Relaxed structures from a DFT study of NH3 adsorbed on hydroxylated α-Al2O3(1-102), with 4.1 terminal OH and 4.1 bridging OH per nm²

They can include metastable forms and reference structures, such as a clean host or a free molecule. Learned potentials proposed many of the starting structures, and made any amorphous part.

A slab (Al60H23NO100), relaxed in r2SCAN+rVV10 with the first 65 atoms held:
184
Lattice="10.7983 0 0 0.6738 11.2722 0 0 0 30" pbc="T T F"
H 9.309 0.597 5
H 5.128 2.852 5.002
H 0.938 5.106 5
H 7.551 7.364 5.001
H 3.372 9.616 5.002
O 9.184 0.006 5.743
O 5 2.26 5.744
O 0.815 4.515 5.743
O 7.428 6.771 5.744
O 3.245 9.024 5.744
H 6.199 1.309 6.363
H 2.016 3.564 6.362
H 8.631 5.818 6.363
H 4.444 8.073 6.362
H 11.059 10.328 6.363
O 6.59 0.655 7.027
O 2.405 2.909 7.026
O 9.019 5.164 7.027
O 4.834 7.418 7.027
O 0.65 9.673 7.026
O 1.938 0.255 7.116
O 8.552 2.51 7.116
O 4.368 4.764 7.116
O 10.981 7.018 7.116
O 6.796 9.273 7.116
Al 8.48 0.653 7.254
Al 4.296 2.907 7.255
Al 10.91 5.162 7.255
Al 6.725 7.416 7.255
Al 2.541 9.671 7.255
Al 1.013 1.689 7.575
Al 7.627 3.944 7.575
Al 3.443 6.198 7.575
Al 10.056 8.452 7.575
Al 5.872 10.707 7.576
O 10.252 0.896 8.113
O 4.387 1.123 8.067
O 6.068 3.151 8.114
O 0.202 3.378 8.067
O 1.883 5.405 8.114
O 6.816 5.633 8.067
O 8.497 7.659 8.114
O 2.631 7.887 8.067
O 4.312 9.914 8.114
O 9.245 10.141 8.067
Al 2.867 0.288 8.807
Al 9.481 2.543 8.807
Al 5.297 4.797 8.807
Al 1.112 7.052 8.807
Al 7.726 9.306 8.807
Al 6.195 1.466 8.877
Al 2.01 3.721 8.877
Al 8.624 5.976 8.878
Al 4.439 8.23 8.877
Al 11.053 10.484 8.877
O 7.992 1.322 9.22
O 1.819 1.793 9.235
O 3.807 3.576 9.22
O 8.433 4.047 9.235
O 10.421 5.831 9.22
O 4.249 6.301 9.235
O 6.236 8.085 9.22
O 10.862 8.556 9.235
O 2.051 10.34 9.22
O 6.678 10.811 9.236
O 10.094 2.156 10.536
O 5.909 4.41 10.541
O 1.73 6.663 10.538
O 8.34 8.915 10.536
O 4.156 11.172 10.535
O 5.492 1.724 10.559
O 1.308 3.978 10.557
O 7.92 6.228 10.559
O 3.738 8.483 10.558
O 10.351 10.74 10.556
Al 8.585 0.925 10.9
Al 1.105 2.063 10.928
Al 4.408 3.187 10.905
Al 7.713 4.317 10.93
Al 11.017 5.434 10.901
Al 3.541 6.566 10.933
Al 6.83 7.684 10.901
Al 10.149 8.82 10.93
Al 2.65 9.941 10.899
Al 5.964 11.077 10.93
O 7.096 0.094 11.628
O 1.231 0.349 11.607
O 2.913 2.352 11.629
O 7.843 2.604 11.61
O 9.525 4.606 11.633
O 3.664 4.859 11.623
O 5.343 6.854 11.637
O 10.275 7.11 11.612
O 1.159 9.111 11.629
O 6.088 9.364 11.609
Al 3.039 0.639 12.303
Al 6.35 1.776 12.341
Al 9.648 2.893 12.306
Al 2.175 4.025 12.343
Al 5.465 5.149 12.345
Al 8.785 6.277 12.345
Al 1.293 7.399 12.307
Al 4.598 8.531 12.345
Al 7.895 9.652 12.304
Al 11.213 10.791 12.332
O 4.844 0.543 12.702
O 9.449 0.975 12.678
O 0.66 2.797 12.701
O 5.266 3.233 12.694
O 7.277 5.054 12.716
O 1.082 5.482 12.68
O 3.1 7.299 12.712
O 7.695 7.734 12.681
O 9.705 9.562 12.698
O 3.51 9.992 12.678
O 2.321 0.902 13.995
O 6.95 1.369 14.019
O 8.929 3.158 13.998
O 2.765 3.633 14.025
O 9.383 5.893 14.032
O 0.57 7.669 13.998
O 5.199 8.143 14.025
O 7.176 9.92 13.992
O 1.008 10.395 14.017
O 4.789 5.406 14.059
Al 5.452 0.148 14.427
Al 8.748 1.231 14.354
Al 1.273 2.401 14.424
Al 4.581 3.519 14.389
Al 0.384 5.741 14.353
Al 6.989 7.979 14.358
Al 10.323 9.172 14.422
Al 2.804 10.249 14.352
Al 7.856 4.652 14.45
Al 3.737 6.888 14.452
O 4.685 1.801 15.133
O 0.498 4.056 15.117
O 2.929 8.575 15.118
O 9.554 10.822 15.121
O 10.552 1.572 15.164
O 6.37 3.794 15.199
O 2.182 6.08 15.172
O 7.136 6.324 15.164
O 8.806 8.349 15.153
O 4.611 10.593 15.169
Al 9.74 3.259 15.65
Al 1.384 7.773 15.648
Al 7.995 10.027 15.632
Al 3.125 1.01 15.653
Al 5.604 5.518 15.892
Al 8.908 6.545 15.94
Al 6.463 2.026 15.962
Al 2.251 4.291 15.961
Al 4.688 8.815 15.971
Al 11.321 11.062 15.975
O 6.391 0.172 16.112
O 2.184 2.432 16.119
O 8.819 4.686 16.121
O 4.596 6.98 16.13
O 11.246 9.201 16.125
O 8.354 2.035 16.207
O 4.116 4.267 16.217
O 10.788 6.556 16.217
O 6.596 8.815 16.209
O 2.409 11.061 16.206
H 8.736 1.385 16.872
H 4.425 3.595 16.871
H 0.38 5.887 16.867
H 6.979 8.187 16.874
H 2.802 10.408 16.867
O 9.955 0.432 17.495
O 1.564 4.926 17.496
O 8.27 7.139 17.527
O 4.012 9.473 17.499
O 5.797 2.546 17.552
N 6.215 5.286 17.749
H 7.081 5.809 17.927
H 6.343 4.287 17.952
H 8.915 7.518 18.126
H 5.67 1.825 18.172
H 1.369 4.285 18.181
H 3.836 8.855 18.209
H 10.551 11.126 18.253
H 5.497 5.642 18.373

A slab (Al60H23NO100), relaxed in r2SCAN+rVV10 with the first 65 atoms held:
184
Lattice="10.7983 0 0 0.6738 11.2722 0 0 0 30" pbc="T T F"
H 9.309 0.597 5
H 5.128 2.852 5.002
H 0.938 5.106 5
H 7.551 7.364 5.001
H 3.372 9.616 5.002
O 9.184 0.006 5.743
O 5 2.26 5.744
O 0.815 4.515 5.743
O 7.428 6.771 5.744
O 3.245 9.024 5.744
H 6.199 1.309 6.363
H 2.016 3.564 6.362
H 8.631 5.818 6.363
H 4.444 8.073 6.362
H 11.059 10.328 6.363
O 6.59 0.655 7.027
O 2.405 2.909 7.026
O 9.019 5.164 7.027
O 4.834 7.418 7.027
O 0.65 9.673 7.026
O 1.938 0.255 7.116
O 8.552 2.51 7.116
O 4.368 4.764 7.116
O 10.981 7.018 7.116
O 6.796 9.273 7.116
Al 8.48 0.653 7.254
Al 4.296 2.907 7.255
Al 10.91 5.162 7.255
Al 6.725 7.416 7.255
Al 2.541 9.671 7.255
Al 1.013 1.689 7.575
Al 7.627 3.944 7.575
Al 3.443 6.198 7.575
Al 10.056 8.452 7.575
Al 5.872 10.707 7.576
O 10.252 0.896 8.113
O 4.387 1.123 8.067
O 6.068 3.151 8.114
O 0.202 3.378 8.067
O 1.883 5.405 8.114
O 6.816 5.633 8.067
O 8.497 7.659 8.114
O 2.631 7.887 8.067
O 4.312 9.914 8.114
O 9.245 10.141 8.067
Al 2.867 0.288 8.807
Al 9.481 2.543 8.807
Al 5.297 4.797 8.807
Al 1.112 7.052 8.807
Al 7.726 9.306 8.807
Al 6.195 1.466 8.877
Al 2.01 3.721 8.877
Al 8.624 5.976 8.878
Al 4.439 8.23 8.877
Al 11.053 10.484 8.877
O 7.992 1.322 9.22
O 1.819 1.793 9.235
O 3.807 3.576 9.22
O 8.433 4.047 9.235
O 10.421 5.831 9.22
O 4.249 6.301 9.235
O 6.236 8.085 9.22
O 10.862 8.556 9.235
O 2.051 10.34 9.22
O 6.678 10.811 9.236
O 10.096 2.152 10.536
O 5.912 4.409 10.535
O 1.725 6.665 10.536
O 8.338 8.919 10.541
O 4.159 11.172 10.538
O 5.493 1.719 10.558
O 1.308 3.977 10.556
O 7.921 6.233 10.559
O 3.738 8.486 10.557
O 10.349 10.737 10.558
Al 8.585 0.92 10.901
Al 1.106 2.057 10.929
Al 4.405 3.177 10.899
Al 7.72 4.314 10.929
Al 11.014 5.434 10.9
Al 3.534 6.571 10.928
Al 6.837 7.696 10.905
Al 10.142 8.825 10.93
Al 2.647 9.943 10.901
Al 5.97 11.075 10.934
O 7.099 0.091 11.637
O 1.232 0.346 11.612
O 2.915 2.348 11.629
O 7.844 2.6 11.608
O 9.525 4.602 11.628
O 3.661 4.858 11.607
O 5.342 6.86 11.629
O 10.272 7.113 11.61
O 1.156 9.114 11.633
O 6.093 9.368 11.622
Al 3.048 0.636 12.307
Al 6.353 1.768 12.345
Al 9.651 2.888 12.303
Al 2.17 4.028 12.331
Al 5.468 5.148 12.303
Al 8.779 6.285 12.34
Al 1.279 7.402 12.306
Al 4.604 8.534 12.342
Al 7.895 9.658 12.345
Al 11.214 10.786 12.345
O 4.855 0.535 12.711
O 9.451 0.971 12.681
O 0.662 2.798 12.697
O 5.266 3.229 12.678
O 7.274 5.052 12.701
O 1.08 5.483 12.677
O 3.089 7.306 12.7
O 7.696 7.741 12.693
O 9.706 9.562 12.716
O 3.511 9.991 12.68
O 2.325 0.905 13.997
O 6.955 1.379 14.025
O 8.932 3.156 13.992
O 2.763 3.631 14.017
O 4.75 5.411 13.995
O 9.379 5.878 14.019
O 0.56 7.667 13.998
O 5.194 8.141 14.025
O 1.014 10.402 14.032
O 7.217 9.915 14.058
Al 8.744 1.216 14.358
Al 1.28 2.408 14.422
Al 4.559 3.486 14.352
Al 7.882 4.657 14.426
Al 0.379 5.739 14.353
Al 3.702 6.91 14.423
Al 7.01 8.028 14.389
Al 10.285 9.16 14.449
Al 2.813 10.25 14.352
Al 5.493 0.124 14.451
O 4.684 1.812 15.117
O 0.511 4.059 15.12
O 7.115 6.309 15.132
O 2.928 8.565 15.117
O 10.561 1.585 15.152
O 6.367 3.829 15.168
O 2.183 6.081 15.164
O 8.799 8.303 15.199
O 4.611 10.589 15.172
O 9.565 10.832 15.163
Al 3.14 1.009 15.648
Al 9.75 3.263 15.632
Al 1.371 7.767 15.649
Al 5.555 5.519 15.653
Al 8.034 10.027 15.892
Al 11.337 11.053 15.939
Al 6.443 2.051 15.97
Al 2.278 4.298 15.975
Al 8.892 6.534 15.961
Al 4.679 8.8 15.961
O 6.351 0.216 16.13
O 2.203 2.437 16.125
O 8.82 4.681 16.112
O 4.614 6.941 16.119
O 11.248 9.195 16.121
O 8.352 2.051 16.209
O 4.164 4.297 16.205
O 10.783 6.544 16.206
O 6.545 8.775 16.217
O 2.419 11.065 16.216
H 8.735 1.425 16.874
H 4.558 3.644 16.866
H 0.367 5.894 16.871
H 6.854 8.104 16.871
H 2.809 10.396 16.867
O 10.026 0.375 17.527
O 5.768 2.708 17.498
O 1.585 4.941 17.495
O 3.993 9.434 17.496
O 8.226 7.053 17.552
N 8.645 9.794 17.749
H 9.51 10.321 17.928
H 8.779 8.796 17.95
H 10.673 0.753 18.124
H 5.589 2.084 18.203
H 8.1 6.332 18.171
H 3.797 8.794 18.181
H 1.508 4.363 18.254
H 7.927 10.145 18.375

A slab (Al60H23NO100), relaxed in r2SCAN+rVV10 with the first 65 atoms held:
184
Lattice="10.7983 0 0 0.6738 11.2722 0 0 0 30" pbc="T T F"
H 9.309 0.597 5
H 5.128 2.852 5.002
H 0.938 5.106 5
H 7.551 7.364 5.001
H 3.372 9.616 5.002
O 9.184 0.006 5.743
O 5 2.26 5.744
O 0.815 4.515 5.743
O 7.428 6.771 5.744
O 3.245 9.024 5.744
H 6.199 1.309 6.363
H 2.016 3.564 6.362
H 8.631 5.818 6.363
H 4.444 8.073 6.362
H 11.059 10.328 6.363
O 6.59 0.655 7.027
O 2.405 2.909 7.026
O 9.019 5.164 7.027
O 4.834 7.418 7.027
O 0.65 9.673 7.026
O 1.938 0.255 7.116
O 8.552 2.51 7.116
O 4.368 4.764 7.116
O 10.981 7.018 7.116
O 6.796 9.273 7.116
Al 8.48 0.653 7.254
Al 4.296 2.907 7.255
Al 10.91 5.162 7.255
Al 6.725 7.416 7.255
Al 2.541 9.671 7.255
Al 1.013 1.689 7.575
Al 7.627 3.944 7.575
Al 3.443 6.198 7.575
Al 10.056 8.452 7.575
Al 5.872 10.707 7.576
O 10.252 0.896 8.113
O 4.387 1.123 8.067
O 6.068 3.151 8.114
O 0.202 3.378 8.067
O 1.883 5.405 8.114
O 6.816 5.633 8.067
O 8.497 7.659 8.114
O 2.631 7.887 8.067
O 4.312 9.914 8.114
O 9.245 10.141 8.067
Al 2.867 0.288 8.807
Al 9.481 2.543 8.807
Al 5.297 4.797 8.807
Al 1.112 7.052 8.807
Al 7.726 9.306 8.807
Al 6.195 1.466 8.877
Al 2.01 3.721 8.877
Al 8.624 5.976 8.878
Al 4.439 8.23 8.877
Al 11.053 10.484 8.877
O 7.992 1.322 9.22
O 1.819 1.793 9.235
O 3.807 3.576 9.22
O 8.433 4.047 9.235
O 10.421 5.831 9.22
O 4.249 6.301 9.235
O 6.236 8.085 9.22
O 10.862 8.556 9.235
O 2.051 10.34 9.22
O 6.678 10.811 9.236
O 10.096 2.152 10.536
O 5.912 4.409 10.535
O 1.725 6.665 10.536
O 8.338 8.919 10.541
O 4.159 11.172 10.538
O 5.493 1.719 10.558
O 1.308 3.977 10.556
O 7.921 6.233 10.559
O 3.738 8.486 10.557
O 10.349 10.737 10.558
Al 8.585 0.92 10.901
Al 1.106 2.057 10.929
Al 4.405 3.177 10.899
Al 7.72 4.314 10.929
Al 11.014 5.434 10.9
Al 3.534 6.571 10.928
Al 6.837 7.696 10.905
Al 10.142 8.826 10.93
Al 2.648 9.943 10.901
Al 5.97 11.075 10.934
O 7.099 0.091 11.637
O 1.232 0.346 11.612
O 2.915 2.348 11.629
O 7.844 2.6 11.608
O 9.525 4.602 11.628
O 3.661 4.858 11.607
O 5.342 6.86 11.629
O 10.272 7.113 11.61
O 1.156 9.114 11.633
O 6.093 9.368 11.623
Al 3.048 0.636 12.307
Al 6.353 1.768 12.345
Al 9.651 2.888 12.304
Al 2.17 4.027 12.332
Al 5.468 5.148 12.303
Al 8.779 6.285 12.34
Al 1.279 7.402 12.306
Al 4.604 8.534 12.343
Al 7.895 9.658 12.345
Al 11.214 10.786 12.345
O 4.855 0.535 12.712
O 9.45 0.971 12.681
O 0.662 2.798 12.697
O 5.266 3.229 12.678
O 7.274 5.052 12.701
O 1.08 5.483 12.677
O 3.089 7.306 12.7
O 7.696 7.741 12.693
O 9.706 9.563 12.716
O 3.511 9.991 12.68
O 2.325 0.905 13.997
O 6.955 1.379 14.025
O 8.931 3.156 13.992
O 2.763 3.631 14.017
O 4.75 5.411 13.995
O 9.379 5.877 14.019
O 0.56 7.667 13.998
O 5.195 8.141 14.025
O 1.014 10.402 14.032
O 7.218 9.915 14.059
Al 8.744 1.216 14.358
Al 1.28 2.409 14.422
Al 4.559 3.486 14.352
Al 7.882 4.657 14.427
Al 0.379 5.739 14.353
Al 3.702 6.91 14.423
Al 7.01 8.028 14.389
Al 10.285 9.16 14.45
Al 2.813 10.25 14.353
Al 5.493 0.124 14.452
O 4.684 1.812 15.117
O 0.511 4.059 15.12
O 7.114 6.309 15.133
O 2.928 8.565 15.117
O 10.561 1.585 15.153
O 6.366 3.829 15.169
O 2.183 6.081 15.164
O 8.798 8.302 15.199
O 4.611 10.589 15.172
O 9.564 10.832 15.163
Al 3.139 1.009 15.648
Al 9.75 3.263 15.632
Al 1.371 7.767 15.649
Al 5.554 5.519 15.653
Al 8.033 10.027 15.892
Al 11.337 11.053 15.939
Al 6.443 2.051 15.97
Al 2.278 4.298 15.975
Al 8.892 6.534 15.962
Al 4.679 8.8 15.961
O 6.351 0.217 16.13
O 2.203 2.437 16.125
O 8.82 4.681 16.112
O 4.613 6.941 16.119
O 11.248 9.195 16.12
O 8.352 2.052 16.21
O 4.164 4.298 16.205
O 10.783 6.544 16.207
O 6.545 8.776 16.218
O 2.419 11.065 16.217
H 8.734 1.425 16.875
H 4.558 3.645 16.867
H 0.367 5.894 16.872
H 6.854 8.105 16.872
H 2.809 10.396 16.867
O 10.026 0.374 17.527
O 5.767 2.708 17.499
O 1.585 4.94 17.495
O 3.992 9.434 17.496
O 8.227 7.053 17.553
N 8.646 9.794 17.749
H 8.778 8.796 17.95
H 9.512 10.32 17.927
H 10.674 0.751 18.125
H 5.591 2.088 18.206
H 8.102 6.333 18.173
H 3.797 8.793 18.181
H 1.508 4.362 18.253
H 7.929 10.146 18.375
